Relaxed structures: amorphous Si73P16B11 oxide

A learned potential made each cell by melting and quenching, and DFT then relaxed it at 0 K.

A cell of the glass, with its volume free (B3O65P5Si24), relaxed in r2SCAN+rVV10:
97
Lattice="11.0419 0 0 0 11.0419 0 0 0 11.0419" pbc="T T T"
O 7.435 3.52 0.244
O 0.536 0.97 0.506
O 8.08 7.466 0.547
O 0.982 4.991 0.706
P 9.498 7.166 0.736
O 6.244 1.259 0.816
Si 2.53 4.508 0.779
O 3.733 7.943 0.842
O 3.11 0.781 0.902
O 8.886 1.421 0.888
Si 7.486 2.22 1.176
Si 4.648 6.64 1.169
Si 10.388 1.581 1.397
P 10.683 4.606 1.43
O 10.489 8.005 1.438
O 3.563 5.476 1.525
O 9.51 5.647 1.485
O 2.471 3.151 1.662
O 10.661 3.089 1.99
Si 2.985 1.749 2.198
O 5.593 6.925 2.413
O 10.473 0.597 2.742
O 7.414 2.746 2.684
O 0.239 5.115 2.943
O 1.86 1.019 3.189
O 4.241 1.887 3.171
P 0.58 0.41 3.736
O 6.986 0.415 3.831
O 5.579 9.147 3.844
Si 5.672 7.516 3.887
O 0.605 7.608 4.035
O 0.748 9.983 4.013
Si 7.289 1.998 4.088
Si 10.867 6.162 4.101
O 9.244 6.269 4.099
B 1.296 8.702 4.365
O 7.042 7.032 4.576
O 4.373 6.948 4.682
B 8.395 7.142 4.68
Si 6.055 10.425 4.696
Si 4.59 1.856 4.776
O 8.717 2.207 4.814
O 6.037 2.59 4.941
O 0.203 1.253 4.973
O 2.477 8.761 5.022
O 4.79 0.29 5.187
O 9.34 10.715 5.285
O 8.96 8.137 5.437
Si 9.695 1.206 5.591
O 3.44 2.639 5.589
O 0.238 5.584 5.567
Si 3.439 7.67 5.784
O 6.979 9.87 5.912
Si 8.548 9.544 6.067
O 2.485 6.64 6.551
Si 1.204 5.707 6.847
O 4.468 8.317 6.83
Si 2.685 2.902 7.001
O 9.643 1.587 7.126
O 1.796 4.223 7.096
O 1.637 1.669 7.222
O 3.12 10.645 7.499
O 9.108 9.574 7.577
O 0.592 10.571 7.61
P 1.921 0.303 7.918
O 0.417 6.326 8.125
O 3.754 2.847 8.192
Si 5.071 8.423 8.314
O 5.986 9.768 8.297
O 7.42 0.741 8.382
Si 10.345 10.032 8.503
Si 8.921 1.402 8.566
O 6.062 7.173 8.628
O 5.36 4.669 8.976
O 8.766 2.873 9.137
O 9.865 0.309 9.334
O 10.944 8.775 9.252
P 6.646 10.73 9.301
O 1.919 0.744 9.435
O 3.894 8.578 9.397
Si 4.237 3.65 9.499
Si 0.31 7.219 9.486
O 7.823 5.331 9.579
Si 6.284 5.879 9.586
O 5.386 0.536 9.76
O 1.781 7.246 10.173
Si 8.573 4.047 10.253
O 2.974 4.326 10.269
O 7.468 10.147 10.344
O 10.162 6.637 10.384
O 4.798 2.64 10.63
Si 2.851 8.377 10.609
B 5.455 1.47 10.768
Si 1.887 0.261 10.984
O 10.031 4.005 10.976
O 5.572 6.174 10.997
O 2.012 9.713 10.987

A cell of the glass, with its volume free (B4O69P6Si24), relaxed in r2SCAN+rVV10:
103
Lattice="11.4998 0 0 0 11.4998 0 0 0 11.4998" pbc="T T T"
O 1.73 3.383 0.205
O 3.881 4.827 0.276
O 10.413 8.674 0.449
O 5.338 6.757 0.502
Si 3.291 3.341 0.616
O 9.56 2.288 0.749
P 3.845 6.347 0.68
O 6.677 11.052 0.681
O 6.897 3.902 0.838
O 9.601 11.13 0.86
O 1.229 1.023 1.561
Si 10.225 9.808 1.575
Si 9.342 1.007 1.691
B 6.809 0.089 1.931
O 3.215 6.602 1.956
O 3.541 2.806 2.062
O 5.225 9.012 2.165
O 0.149 10.318 2.203
O 7.843 0.92 2.275
P 0.454 0.336 2.582
O 10.509 0.979 2.849
O 9.25 9.432 2.82
O 5.884 11.349 2.925
P 5.056 10.016 3.201
O 3.637 10.478 3.519
Si 3.678 2.654 3.648
O 1.026 0.237 4.005
O 5.236 2.995 3.974
O 3.226 1.256 4.198
O 2.82 3.91 4.285
Si 9.379 9.416 4.449
O 5.635 9.603 4.622
Si 2.552 11.225 4.563
O 10.812 8.749 4.796
O 6.061 6.947 4.898
O 8.094 8.603 5.009
O 1.922 9.663 4.97
B 5.95 3.212 5.088
O 6.744 4.343 5.21
O 9.368 10.88 5.176
Si 6.516 8.448 5.329
O 8.24 1.906 5.513
Si 2.968 4.675 5.67
Si 0.578 9.256 5.72
Si 5.981 5.623 5.826
O 2.045 5.952 5.907
O 4.46 5.103 6.046
O 2.852 0.086 6.2
O 5.802 2.367 6.191
O 10.54 1.507 6.54
O 0.073 10.573 6.527
Si 10.213 11.401 6.475
Si 9.32 2.579 6.605
O 9.929 4.059 6.638
Si 7.142 1.652 6.742
O 2.49 3.489 6.765
O 0.74 8.045 6.778
O 6.219 8.578 6.94
Si 1.249 6.594 7.163
O 6.57 6.014 7.283
O 6.693 0.214 7.374
B 10.264 5.163 7.394
O 0.064 5.542 7.464
P 2.778 11.45 7.705
O 8.168 2.416 7.801
O 9.377 11.101 7.83
Si 6.647 7.448 8.029
P 2.635 2.894 8.143
O 9.314 5.875 8.055
O 4.229 0.16 8.174
O 2.16 1.432 8.158
O 2.069 10.384 8.373
O 2.166 6.699 8.503
O 8.144 7.832 8.535
O 4.104 3.046 8.55
Si 5.746 0.079 8.689
B 9.269 7.084 8.713
O 1.745 3.654 9.099
O 5.76 7.356 9.388
Si 9.591 11.204 9.425
O 6.003 1.462 9.519
O 10.257 7.552 9.516
O 5.841 10.342 9.715
O 9.804 1.265 9.836
Si 5.1 2.738 9.846
O 10.804 10.215 9.839
O 6.044 4.054 9.95
Si 1.834 6.951 10.072
O 8.266 10.653 10.119
O 10.964 3.527 10.337
O 8.447 3.656 10.32
O 1.027 8.295 10.387
Si 10.972 8.713 10.407
Si 0.945 4.069 10.499
O 0.982 5.663 10.588
Si 9.677 2.628 10.682
O 7.467 5.895 10.79
O 3.222 7.023 10.904
Si 6.405 7.18 10.872
Si 6.969 10.138 10.891
P 7.215 4.345 10.99
O 4.119 2.418 11.063
O 7.119 8.567 11.276

A cell of the glass, with its volume free (B3O65P5Si24), relaxed in r2SCAN+rVV10:
97
Lattice="11.3119 0 0 0 11.3119 0 0 0 11.3119" pbc="T T T"
O 6.578 2.168 0.295
O 0.572 10.953 0.398
O 4.089 2.556 0.668
O 8.069 4.91 0.815
Si 4.02 9.351 0.824
O 1.678 4.31 1.042
O 3.82 10.954 0.966
O 5.511 8.822 1.144
O 10.305 8.974 1.282
Si 3.628 1.17 1.459
Si 5.529 2.567 1.485
O 8.05 8.304 1.59
O 2.053 1.437 1.725
Si 0.896 0.315 1.828
O 2.978 8.523 1.755
B 9.04 9.2 1.793
Si 7.174 5.081 2.146
Si 6.549 8.083 2.141
O 6.082 3.875 2.234
O 6.344 6.461 2.16
O 10.821 0.811 2.525
O 4.941 1.402 2.503
P 1.311 4.881 2.458
O 8.777 10.352 2.492
O 2.181 6.173 2.558
O 11.201 5.044 2.702
O 1.561 10.537 2.802
Si 2.605 7.654 3.062
O 2.046 3.873 3.421
O 8.197 4.937 3.418
Si 9.818 11.173 3.413
O 6.217 8.654 3.617
O 3.899 7.495 3.999
O 1.428 8.293 3.98
Si 1.024 9.848 4.155
O 10.742 10.103 4.229
O 8.953 0.795 4.404
O 8.427 7.273 4.407
P 8.535 5.845 4.654
Si 5.14 8.222 4.728
Si 2.118 3.552 5.021
O 2.103 1.948 5.212
O 9.914 5.408 5.204
O 1.816 10.599 5.346
O 4.688 9.548 5.51
O 3.513 4.202 5.554
O 9.973 2.859 5.653
O 7.531 5.256 5.738
Si 9.319 1.415 5.844
O 0.888 4.25 5.8
O 5.663 7.148 5.807
Si 2.295 0.618 6.116
Si 10.616 4.251 6.103
O 10.432 0.403 6.454
O 3.829 0.46 6.561
Si 6.335 5.944 6.594
O 8.051 1.513 6.824
B 4.115 4.162 6.778
Si 4.766 10.473 6.823
O 5.288 4.797 7.021
O 6.274 10.948 7.084
O 1.323 0.737 7.442
O 0.194 9.73 7.599
P 0.031 11.179 7.605
O 10.332 4.506 7.671
O 3.481 3.424 7.759
Si 7.355 0.496 7.883
O 7.033 6.54 7.939
O 4.244 9.655 8.099
O 8.468 10.869 8.551
O 0.113 6.652 8.72
O 2.418 7.869 8.68
O 10.672 0.392 8.924
O 4.922 7.241 9.032
O 6.677 1.343 9.071
Si 10.65 5.275 9.051
Si 3.839 8.491 9.105
P 6.485 7.269 9.223
P 3.649 3.015 9.284
B 9.57 10.9 9.321
O 3.221 1.646 9.513
O 7.033 8.586 9.486
O 5.136 3.372 9.617
Si 1.182 7.456 9.628
O 7.658 3.709 9.796
O 9.317 5.67 9.868
Si 6.514 2.595 10.038
O 2.883 4.161 10.007
O 0.265 4.346 10.028
O 6.749 6.185 10.328
O 0.546 8.674 10.444
Si 7.979 5.113 10.535
O 9.665 10.19 10.453
O 3.712 9.02 10.6
O 1.742 6.394 10.75
Si 1.622 4.787 10.802
Si 10.961 9.685 11.293

A cell of the glass, with its volume free (B5O68P5Si24), relaxed in r2SCAN+rVV10:
102
Lattice="11.1983 0 0 0 11.1983 0 0 0 11.1983" pbc="T T T"
O 2.681 8.341 0.042
B 3.575 0.164 0.108
O 4.189 1.381 0.141
B 7.502 9.723 0.367
O 8.782 9.317 0.665
O 4.743 7.983 0.87
O 0.049 10.267 0.921
O 3.851 10.392 1.053
Si 6.052 5.09 1.153
P 7.893 2.647 1.314
P 3.491 8.887 1.343
O 6.732 3.584 1.362
O 6.672 10.182 1.362
O 1.63 1.253 1.623
Si 0.463 0.156 2.049
O 7.499 1.349 1.993
O 9.074 3.298 2.027
O 4.696 4.846 1.956
O 7.008 6.127 1.97
B 1.721 2.559 2.111
O 0.578 3.32 2.229
O 10.414 1.131 2.516
O 2.885 3.09 2.521
Si 7.014 11.08 2.645
O 2.969 8.645 2.667
Si 10.402 2.735 2.818
O 10.537 6.371 3.101
Si 4.006 4.048 3.169
O 1.004 10.498 3.277
O 8.27 10.453 3.38
Si 6.871 6.53 3.537
O 5.819 0.079 3.663
O 5.518 7.448 3.882
O 4.966 3.043 4.02
O 10.089 8.738 4.003
O 3.601 5.304 4.145
O 8.289 7.069 4.083
P 9.871 7.185 4.101
O 10.155 3.239 4.307
O 3.36 11.055 4.306
O 6.272 5.312 4.465
Si 9.13 9.925 4.614
Si 1.847 10.684 4.639
Si 4.839 6.184 4.74
Si 4.826 11.137 4.952
O 9.916 0.011 5.145
O 1.169 0.775 5.377
Si 5.362 2.783 5.583
O 10.247 6.886 5.594
O 1.635 9.417 5.597
O 8.236 9.244 5.749
O 4.972 1.253 5.875
Si 10.352 3.625 5.864
O 5.151 9.875 5.879
O 6.943 2.919 5.989
Si 10.962 0.715 6.149
O 0.359 4.666 6.134
O 4.569 6.411 6.315
O 1.633 6.971 6.404
O 9.049 4.318 6.51
O 10.627 2.226 6.581
O 4.587 3.817 6.556
Si 0.218 6.214 6.562
Si 1.935 8.508 6.898
Si 7.579 3.975 7.059
O 6.68 5.289 7.237
Si 5.051 5.2 7.316
Si 7.916 9.061 7.316
O 3.457 8.682 7.379
Si 4.984 9.24 7.388
O 6.428 8.39 7.489
O 10.789 11.099 7.531
O 2.423 0.238 7.798
O 7.76 10.569 7.929
O 0.787 8.767 8.049
O 10.882 6.444 8.094
O 9.189 8.385 8.06
O 5.178 10.453 8.496
O 7.584 3.387 8.584
Si 10.667 7.979 8.633
O 4.499 5.155 8.783
O 9.456 1.73 8.938
Si 10.538 0.553 8.971
P 2.253 0.802 9.125
Si 6.644 10.755 9.094
O 3.007 2.144 9.399
O 0.765 1.15 9.519
Si 8.017 2.151 9.476
O 4.643 7.971 9.506
O 6.808 1.092 9.582
O 9.917 10.688 9.982
B 4.577 5.01 10.184
O 10.67 8.24 10.256
O 7.028 9.746 10.298
O 2.684 11.039 10.306
B 3.858 2.441 10.473
O 4.297 3.665 10.684
P 3.964 7.485 10.693
O 5.873 5.413 10.804
O 3.563 6.017 10.781
O 8.339 2.467 11.07
Si 10.196 9.555 11.094

A cell of the glass, with its volume free (B3O65P5Si24), relaxed in r2SCAN+rVV10:
97
Lattice="11.2297 0 0 0 11.2297 0 0 0 11.2297" pbc="T T T"
O 6.951 0.024 0.255
O 2.008 2.101 0.522
O 4.634 9.527 0.469
O 9.475 1.623 0.639
O 9.35 10.252 0.568
O 2.127 5.349 0.66
Si 5.618 8.244 0.656
O 1.995 9.567 0.67
O 6.945 2.374 0.928
O 7.153 8.758 0.892
O 8.849 4.153 0.954
Si 9.819 5.415 1.075
Si 7.833 10.192 1.127
Si 8.492 2.655 1.374
Si 3.383 9.877 1.475
O 3.38 0.203 1.844
O 9.047 6.618 1.846
Si 2.846 1.708 1.881
O 11.148 5.016 1.946
O 5.106 7.353 1.875
O 4.08 2.767 2.119
Si 1.397 5.687 2.059
O 1.167 7.299 2.279
O 10.902 9.342 2.61
O 7.75 10.587 2.705
O 3.466 8.945 2.761
O 8.653 2.542 2.982
O 2.365 5.171 3.228
O 1.952 1.793 3.296
B 4.624 3.07 3.331
P 0.343 8.235 3.261
Si 9.048 7.026 3.394
Si 4.707 7.981 3.444
O 5.591 4.05 3.484
O 8.182 8.258 3.818
O 5.734 9.234 3.76
O 10.577 7.189 3.932
Si 7.27 9.58 3.903
O 5.704 6.691 4.069
O 8.519 5.69 4.188
Si 8.479 2.248 4.528
O 4.132 2.479 4.479
O 1.24 8.62 4.456
Si 5.465 5.233 4.608
Si 2.545 2.241 4.763
O 3.712 7.772 4.816
Si 2.48 5.038 4.862
O 7.03 1.66 5.035
O 1.799 3.63 5.201
O 9.308 1.042 5.263
O 4.031 5.055 5.335
O 8.828 3.615 5.405
Si 2.255 7.77 5.431
O 7.524 10.228 5.367
P 8.242 5.023 5.527
O 1.67 6.252 5.533
O 6.732 4.967 5.73
Si 7.855 0.471 5.872
O 2.462 1.41 6.147
O 8.971 5.769 6.636
O 2.107 8.351 6.916
O 0.185 1.99 7.381
O 1.384 10.786 7.353
O 7.698 0.593 7.457
Si 1.573 1.155 7.481
B 9.988 5.648 7.614
O 4.06 10.014 7.556
O 10.648 4.486 7.78
Si 2.454 9.665 7.759
O 4.72 7.715 8.147
B 4.921 9.121 8.074
O 10.309 6.744 8.342
Si 10.657 2.996 8.399
O 9.078 2.639 8.474
O 7.19 6.838 8.504
O 6.145 9.275 8.75
Si 8.238 1.296 8.798
O 2.124 1.426 9.017
P 6.095 7.646 8.995
O 2.325 9.466 9.331
O 9.225 0.288 9.564
O 1.26 5.807 9.591
O 6.993 1.745 9.738
Si 11.102 6.672 9.764
O 0.173 2.888 9.855
O 3.675 5.078 9.892
O 0.305 8.122 10.332
Si 1.235 1.718 10.375
P 2.583 5.829 10.463
O 5.709 7.409 10.475
Si 1.817 8.668 10.604
O 2.813 7.358 10.722
O 0.302 0.412 10.754
O 10.171 5.91 10.822
Si 9.945 0.308 11.022
O 4.857 1.415 11.027
P 6.299 1.387 11.102

A cell of the glass, with its volume free (B4O69P6Si24), relaxed in r2SCAN+rVV10:
103
Lattice="11.4085 0 0 0 11.4085 0 0 0 11.4085" pbc="T T T"
O 7.907 3.605 0.134
B 2.159 5.55 0.1
O 0.775 5.45 0.247
Si 3.598 7.956 0.353
O 8.433 0.115 0.556
O 2.793 6.602 0.716
Si 4.911 1.476 0.877
P 0.045 4.261 0.977
O 6.282 2.004 1.543
Si 7.532 3.015 1.606
O 4.191 8.785 1.564
O 10.285 5.05 1.719
O 0.936 3.503 1.841
O 10.813 0.466 1.887
Si 9.197 0.674 1.882
O 3.835 1 1.949
O 8.892 2.247 2.011
O 7.213 4.137 2.719
B 0.177 0.241 3.021
O 0.371 6.839 3.005
O 1.49 0.559 3.057
Si 10.557 5.773 3.145
O 8.531 0.008 3.196
Si 3.975 8.89 3.157
Si 3.074 0.478 3.269
O 2.934 7.682 3.488
O 9.198 6.455 3.639
O 3.436 10.333 3.555
O 5.401 8.55 3.811
O 9.218 9.046 3.793
O 5.776 5.909 3.943
Si 6.417 4.431 4.097
Si 1.592 7.059 4.063
O 10.968 11.054 4.105
O 11.002 4.641 4.232
O 5.235 3.317 4.317
Si 9.402 10.589 4.256
O 3.649 1.4 4.487
O 1.884 5.54 4.635
Si 8.916 7.709 4.631
Si 5.895 7.329 4.725
O 6.171 1.004 4.76
P 5.037 1.883 4.998
O 1.459 3.023 4.967
P 0.912 4.356 5.036
O 7.417 7.605 5.175
O 1.08 8.088 5.183
O 7.424 4.475 5.372
O 8.987 10.729 5.82
O 9.945 7.715 5.878
O 4.939 7.296 6.014
Si 11.374 8.351 6.298
O 4.746 2.208 6.509
O 0.452 4.796 6.48
O 4.484 4.759 6.609
O 11.311 9.922 6.661
Si 7.83 4.306 6.926
O 9.055 3.255 6.993
O 3.836 10.679 6.984
Si 4.31 6.29 7.073
Si 9.988 10.77 7.096
O 2.74 6.602 7.229
O 10.22 0.885 7.517
Si 4.999 3.478 7.479
O 8.239 5.748 7.603
O 0.342 7.528 7.625
O 6.577 3.721 7.771
B 0.484 4.265 7.767
Si 9.941 2.374 8.021
O 11.392 3.083 8.128
Si 1.484 6.582 8.198
O 9.474 9.982 8.42
P 3.583 10.911 8.396
O 5.027 6.493 8.482
O 0.996 5.129 8.688
O 2.399 9.62 8.744
O 4.172 3.454 8.853
O 3.048 0.658 9.111
Si 8.541 6.275 9.122
O 6.283 1.077 9.271
O 9.588 7.504 9.252
O 4.875 10.314 9.281
O 9.222 2.411 9.482
O 1.861 7.341 9.612
Si 9.955 9.022 9.616
P 1.701 8.872 9.844
O 9.259 5.038 9.855
O 7.197 6.746 9.894
O 0.199 9.191 9.942
Si 5.611 6.474 9.969
P 5.889 11.29 10.009
Si 4.185 3.902 10.402
O 7.095 10.317 10.362
Si 9.198 3.605 10.574
O 5.348 5.023 10.644
O 2.778 4.624 10.756
O 4.812 7.64 10.762
O 9.246 9.547 10.963
B 8.252 10.486 11.11
O 2.431 9.04 11.183
O 10.644 3.449 11.342
O 5.233 0.136 11.405
O 4.346 2.665 11.382
